Relaxed structures from a DFT study of AsH3 adsorbed on bare Si(100), with buckled dimers (p(2×2))

They can include metastable forms and reference structures, such as a clean host or a free molecule. Learned potentials proposed many of the starting structures, and made any amorphous part.

A slab (AsH19Si56), relaxed in r2SCAN+rVV10 with the first 32 atoms held:
76
Lattice="10.8715 0 0 0 10.8715 0 0 0 26" pbc="T T F"
H 0.814 0.797 5.007
H 6.227 0.815 5
H 1.92 1.904 5.007
H 7.338 1.927 5
H 3.515 3.532 5.007
H 8.969 3.509 5
H 4.622 4.638 5.007
H 10.08 4.62 5
H 6.25 6.233 5.007
H 0.791 6.251 5
H 7.356 7.339 5.007
H 1.903 7.362 5
H 3.533 8.945 5
H 8.951 8.968 5.007
H 4.644 10.056 5
H 10.057 10.074 5.007
Si 0 0 5.929
Si 5.436 0 5.929
Si 2.718 2.718 5.929
Si 8.154 2.718 5.929
Si 0 5.436 5.929
Si 5.436 5.436 5.929
Si 2.718 8.154 5.929
Si 8.154 8.154 5.929
Si 4.077 1.359 7.287
Si 9.513 1.359 7.287
Si 1.359 4.077 7.287
Si 6.795 4.077 7.287
Si 4.077 6.795 7.287
Si 9.513 6.795 7.287
Si 1.359 9.513 7.287
Si 6.795 9.513 7.287
Si 8.141 0.011 8.644
Si 5.48 2.675 8.646
Si 10.824 2.766 8.639
Si 2.708 5.449 8.644
Si 8.166 5.423 8.644
Si 0.044 8.11 8.646
Si 5.392 8.198 8.64
Si 2.728 10.862 8.644
Si 1.334 1.384 9.895
Si 4.095 4.059 9.905
Si 6.775 6.814 9.899
Si 9.529 9.494 9.905
Si 6.82 1.341 10.101
Si 9.493 4.097 10.101
Si 1.378 6.77 10.101
Si 4.059 9.531 10.095
Si 10.868 0.001 11.217
Si 2.716 2.721 11.218
Si 5.441 5.436 11.229
Si 8.153 8.147 11.229
Si 8.168 2.711 11.512
Si 0.008 5.422 11.513
Si 2.72 8.152 11.5
Si 5.437 10.87 11.501
Si 4.052 1.508 12.713
Si 1.21 9.538 12.712
Si 9.69 1.366 12.773
Si 1.353 3.9 12.774
Si 6.653 4.072 12.762
Si 4.224 6.791 12.757
Si 9.519 6.937 12.762
Si 6.799 9.366 12.756
Si 3.41 4.724 13.474
Si 7.461 6.129 13.509
Si 8.866 10.179 13.473
Si 2.108 0.61 13.707
Si 4.979 3.149 14.179
Si 5.879 7.711 14.211
Si 10.442 8.612 14.179
Si 0.445 2.273 14.288
H 4.042 9.533 15.607
As 2.985 10.6 15.783
H 3.674 0.684 16.71
H 2.028 9.925 16.717

A slab (AsH19Si56), relaxed in r2SCAN+rVV10 with the first 32 atoms held:
76
Lattice="10.8715 0 0 0 10.8715 0 0 0 26" pbc="T T F"
H 0.814 0.797 5.007
H 6.227 0.815 5
H 1.92 1.904 5.007
H 7.338 1.927 5
H 3.515 3.532 5.007
H 8.969 3.509 5
H 4.622 4.638 5.007
H 10.08 4.62 5
H 6.25 6.233 5.007
H 0.791 6.251 5
H 7.356 7.339 5.007
H 1.903 7.362 5
H 3.533 8.945 5
H 8.951 8.968 5.007
H 4.644 10.056 5
H 10.057 10.074 5.007
Si 0 0 5.929
Si 5.436 0 5.929
Si 2.718 2.718 5.929
Si 8.154 2.718 5.929
Si 0 5.436 5.929
Si 5.436 5.436 5.929
Si 2.718 8.154 5.929
Si 8.154 8.154 5.929
Si 4.077 1.359 7.287
Si 9.513 1.359 7.287
Si 1.359 4.077 7.287
Si 6.795 4.077 7.287
Si 4.077 6.795 7.287
Si 9.513 6.795 7.287
Si 1.359 9.513 7.287
Si 6.795 9.513 7.287
Si 8.141 0.011 8.644
Si 5.48 2.675 8.646
Si 10.824 2.766 8.639
Si 2.708 5.449 8.644
Si 8.167 5.423 8.644
Si 0.044 8.11 8.646
Si 5.392 8.198 8.64
Si 2.728 10.862 8.644
Si 1.335 1.384 9.896
Si 4.096 4.06 9.906
Si 6.776 6.814 9.899
Si 9.53 9.494 9.905
Si 6.82 1.341 10.101
Si 9.493 4.096 10.101
Si 1.377 6.77 10.101
Si 4.059 9.531 10.095
Si 10.868 0.002 11.217
Si 2.717 2.721 11.218
Si 5.443 5.436 11.229
Si 8.153 8.147 11.229
Si 8.168 2.711 11.513
Si 0.008 5.421 11.513
Si 2.72 8.152 11.5
Si 5.438 10.87 11.501
Si 4.052 1.508 12.713
Si 1.21 9.538 12.712
Si 9.69 1.365 12.774
Si 1.353 3.9 12.774
Si 6.653 4.071 12.762
Si 4.224 6.79 12.756
Si 9.518 6.936 12.763
Si 6.799 9.365 12.757
Si 3.41 4.723 13.474
Si 7.462 6.128 13.51
Si 8.866 10.179 13.474
Si 2.108 0.61 13.707
Si 4.979 3.148 14.18
Si 5.879 7.71 14.211
Si 10.442 8.611 14.179
Si 0.445 2.273 14.289
H 4.043 9.533 15.603
As 2.982 10.596 15.782
H 3.663 0.675 16.719
H 2.022 9.911 16.705

A slab (AsH19Si56), relaxed in r2SCAN+rVV10 with the first 32 atoms held:
76
Lattice="10.8715 0 0 0 10.8715 0 0 0 26" pbc="T T F"
H 0.814 0.797 5.007
H 6.227 0.815 5
H 1.92 1.904 5.007
H 7.338 1.927 5
H 3.515 3.532 5.007
H 8.969 3.509 5
H 4.622 4.638 5.007
H 10.08 4.62 5
H 6.25 6.233 5.007
H 0.791 6.251 5
H 7.356 7.339 5.007
H 1.903 7.362 5
H 3.533 8.945 5
H 8.951 8.968 5.007
H 4.644 10.056 5
H 10.057 10.074 5.007
Si 0 0 5.929
Si 5.436 0 5.929
Si 2.718 2.718 5.929
Si 8.154 2.718 5.929
Si 0 5.436 5.929
Si 5.436 5.436 5.929
Si 2.718 8.154 5.929
Si 8.154 8.154 5.929
Si 4.077 1.359 7.287
Si 9.513 1.359 7.287
Si 1.359 4.077 7.287
Si 6.795 4.077 7.287
Si 4.077 6.795 7.287
Si 9.513 6.795 7.287
Si 1.359 9.513 7.287
Si 6.795 9.513 7.287
Si 8.134 0.02 8.635
Si 5.478 2.676 8.637
Si 10.831 2.753 8.645
Si 2.715 5.439 8.649
Si 8.166 5.432 8.649
Si 0.049 8.105 8.637
Si 5.401 8.195 8.644
Si 2.721 10.86 8.65
Si 1.343 1.385 9.929
Si 4.105 4.046 9.913
Si 6.768 6.807 9.926
Si 9.527 9.497 9.873
Si 6.809 1.346 10.093
Si 9.499 4.097 10.086
Si 1.382 6.773 10.095
Si 4.059 9.528 10.085
Si 8.17 8.176 11.219
Si 10.847 10.85 11.224
Si 2.712 2.726 11.254
Si 5.425 5.44 11.252
Si 5.409 0.022 11.488
Si 8.133 2.748 11.489
Si 0.034 5.399 11.496
Si 2.759 8.12 11.494
Si 9.647 1.408 12.737
Si 9.483 6.863 12.703
Si 6.752 9.38 12.732
Si 1.301 9.546 12.702
Si 4.102 1.535 12.787
Si 1.448 3.971 12.773
Si 6.624 4.06 12.785
Si 4.188 6.71 12.772
Si 2.043 0.746 13.478
Si 7.409 6.123 13.476
Si 8.71 10.32 13.508
Si 10.374 8.662 13.935
Si 3.259 4.899 13.976
Si 0.455 2.3 14.156
Si 5.853 7.708 14.159
Si 4.981 3.179 14.265
H 2.802 5.356 15.325
H 1.032 7.354 15.935
As 10.657 8.169 16.244
H 0.605 9.43 16.467

A slab (AsH19Si56), relaxed in r2SCAN+rVV10 with the first 32 atoms held:
76
Lattice="10.8715 0 0 0 10.8715 0 0 0 26" pbc="T T F"
H 0.814 0.797 5.007
H 6.227 0.815 5
H 1.92 1.904 5.007
H 7.338 1.927 5
H 3.515 3.532 5.007
H 8.969 3.509 5
H 4.622 4.638 5.007
H 10.08 4.62 5
H 6.25 6.233 5.007
H 0.791 6.251 5
H 7.356 7.339 5.007
H 1.903 7.362 5
H 3.533 8.945 5
H 8.951 8.968 5.007
H 4.644 10.056 5
H 10.057 10.074 5.007
Si 0 0 5.929
Si 5.436 0 5.929
Si 2.718 2.718 5.929
Si 8.154 2.718 5.929
Si 0 5.436 5.929
Si 5.436 5.436 5.929
Si 2.718 8.154 5.929
Si 8.154 8.154 5.929
Si 4.077 1.359 7.287
Si 9.513 1.359 7.287
Si 1.359 4.077 7.287
Si 6.795 4.077 7.287
Si 4.077 6.795 7.287
Si 9.513 6.795 7.287
Si 1.359 9.513 7.287
Si 6.795 9.513 7.287
Si 8.134 0.02 8.635
Si 5.479 2.676 8.637
Si 10.831 2.753 8.644
Si 2.715 5.439 8.649
Si 8.166 5.433 8.65
Si 0.049 8.105 8.637
Si 5.401 8.195 8.644
Si 2.721 10.859 8.649
Si 1.346 1.386 9.928
Si 4.107 4.049 9.913
Si 6.769 6.81 9.928
Si 9.528 9.498 9.873
Si 6.808 1.345 10.093
Si 9.498 4.095 10.085
Si 1.382 6.772 10.095
Si 4.058 9.527 10.086
Si 8.175 8.177 11.222
Si 10.849 10.855 11.221
Si 2.714 2.728 11.253
Si 5.427 5.442 11.253
Si 5.407 0.021 11.488
Si 8.132 2.747 11.488
Si 0.035 5.396 11.494
Si 2.756 8.12 11.495
Si 9.648 1.406 12.733
Si 9.48 6.854 12.701
Si 6.75 9.379 12.734
Si 1.293 9.543 12.704
Si 4.095 1.53 12.786
Si 1.446 3.969 12.772
Si 6.62 4.053 12.787
Si 4.185 6.708 12.773
Si 2.034 0.744 13.48
Si 7.408 6.113 13.477
Si 8.709 10.319 13.506
Si 10.365 8.653 13.935
Si 3.257 4.896 13.976
Si 0.449 2.302 14.158
Si 5.856 7.702 14.156
Si 4.977 3.173 14.265
H 2.799 5.355 15.324
H 0.782 7.115 15.943
As 10.852 8.371 16.246
H 9.582 7.565 16.467

A slab (AsH19Si56), relaxed in r2SCAN+rVV10 with the first 32 atoms held:
76
Lattice="10.8715 0 0 0 10.8715 0 0 0 26" pbc="T T F"
H 0.814 0.797 5.007
H 6.227 0.815 5
H 1.92 1.904 5.007
H 7.338 1.927 5
H 3.515 3.532 5.007
H 8.969 3.509 5
H 4.622 4.638 5.007
H 10.08 4.62 5
H 6.25 6.233 5.007
H 0.791 6.251 5
H 7.356 7.339 5.007
H 1.903 7.362 5
H 3.533 8.945 5
H 8.951 8.968 5.007
H 4.644 10.056 5
H 10.057 10.074 5.007
Si 0 0 5.929
Si 5.436 0 5.929
Si 2.718 2.718 5.929
Si 8.154 2.718 5.929
Si 0 5.436 5.929
Si 5.436 5.436 5.929
Si 2.718 8.154 5.929
Si 8.154 8.154 5.929
Si 4.077 1.359 7.287
Si 9.513 1.359 7.287
Si 1.359 4.077 7.287
Si 6.795 4.077 7.287
Si 4.077 6.795 7.287
Si 9.513 6.795 7.287
Si 1.359 9.513 7.287
Si 6.795 9.513 7.287
Si 8.141 0.013 8.644
Si 5.484 2.67 8.639
Si 10.828 2.762 8.646
Si 2.708 5.446 8.643
Si 8.167 5.426 8.644
Si 0.044 8.11 8.64
Si 5.393 8.198 8.646
Si 2.728 10.859 8.644
Si 1.341 1.377 9.906
Si 4.102 4.052 9.895
Si 6.779 6.814 9.905
Si 9.532 9.493 9.899
Si 6.814 1.34 10.101
Si 9.488 4.096 10.101
Si 1.377 6.777 10.095
Si 4.059 9.538 10.101
Si 10.865 -0.001 11.228
Si 2.72 2.716 11.219
Si 5.44 5.434 11.217
Si 8.155 8.161 11.23
Si 5.428 0.015 11.513
Si 8.139 2.726 11.513
Si 10.87 5.438 11.501
Si 2.716 8.156 11.5
Si 1.384 3.928 12.714
Si 4.226 6.769 12.71
Si 9.654 1.364 12.762
Si 4.084 1.538 12.774
Si 6.619 4.072 12.774
Si 9.509 6.943 12.757
Si 6.788 9.371 12.763
Si 1.212 9.518 12.756
Si 2.026 0.713 13.472
Si 7.442 6.129 13.475
Si 8.845 10.179 13.51
Si 3.328 4.827 13.707
Si 0.457 2.287 14.179
Si 5.865 7.696 14.178
Si 10.429 8.597 14.212
Si 4.992 3.165 14.289
H 1.395 6.779 15.601
As 2.454 5.714 15.781
H 1.768 4.763 16.714
H 3.411 6.396 16.71

A slab (AsH19Si56), relaxed in r2SCAN+rVV10 with the first 32 atoms held:
76
Lattice="10.8715 0 0 0 10.8715 0 0 0 26" pbc="T T F"
H 0.814 0.797 5.007
H 6.227 0.815 5
H 1.92 1.904 5.007
H 7.338 1.927 5
H 3.515 3.532 5.007
H 8.969 3.509 5
H 4.622 4.638 5.007
H 10.08 4.62 5
H 6.25 6.233 5.007
H 0.791 6.251 5
H 7.356 7.339 5.007
H 1.903 7.362 5
H 3.533 8.945 5
H 8.951 8.968 5.007
H 4.644 10.056 5
H 10.057 10.074 5.007
Si 0 0 5.929
Si 5.436 0 5.929
Si 2.718 2.718 5.929
Si 8.154 2.718 5.929
Si 0 5.436 5.929
Si 5.436 5.436 5.929
Si 2.718 8.154 5.929
Si 8.154 8.154 5.929
Si 4.077 1.359 7.287
Si 9.513 1.359 7.287
Si 1.359 4.077 7.287
Si 6.795 4.077 7.287
Si 4.077 6.795 7.287
Si 9.513 6.795 7.287
Si 1.359 9.513 7.287
Si 6.795 9.513 7.287
Si 5.479 2.679 8.64
Si 10.831 2.76 8.642
Si 8.171 5.421 8.643
Si 2.708 5.45 8.639
Si 0.032 8.113 8.642
Si 5.396 8.198 8.642
Si 2.728 10.866 8.644
Si 8.145 10.87 8.654
Si 1.332 1.372 9.909
Si 4.094 4.06 9.904
Si 6.791 6.822 9.898
Si 9.53 9.476 9.937
Si 6.814 1.345 10.087
Si 9.495 4.091 10.098
Si 1.373 6.778 10.079
Si 4.062 9.539 10.091
Si 10.857 0.016 11.238
Si 2.715 2.723 11.232
Si 5.449 5.446 11.209
Si 8.125 8.14 11.274
Si 5.432 0.019 11.497
Si 8.174 2.691 11.5
Si 0.014 5.434 11.491
Si 2.684 8.182 11.474
Si 6.661 4.062 12.716
Si 4.141 6.769 12.695
Si 6.884 9.488 12.742
Si 9.629 1.289 12.757
Si 4.071 1.514 12.758
Si 1.337 3.921 12.766
Si 9.579 6.945 12.784
Si 1.202 9.527 12.763
Si 2.001 0.711 13.479
Si 3.4 4.707 13.485
Si 7.609 6.024 13.504
Si 5.941 7.674 13.908
Si 8.692 10.364 13.97
Si 0.41 2.259 14.178
Si 5.004 3.176 14.189
Si 10.414 8.643 14.213
H 5.652 7.879 15.356
H 7.134 1.281 15.59
As 7.904 0.085 16.141
H 9.135 0.936 16.41
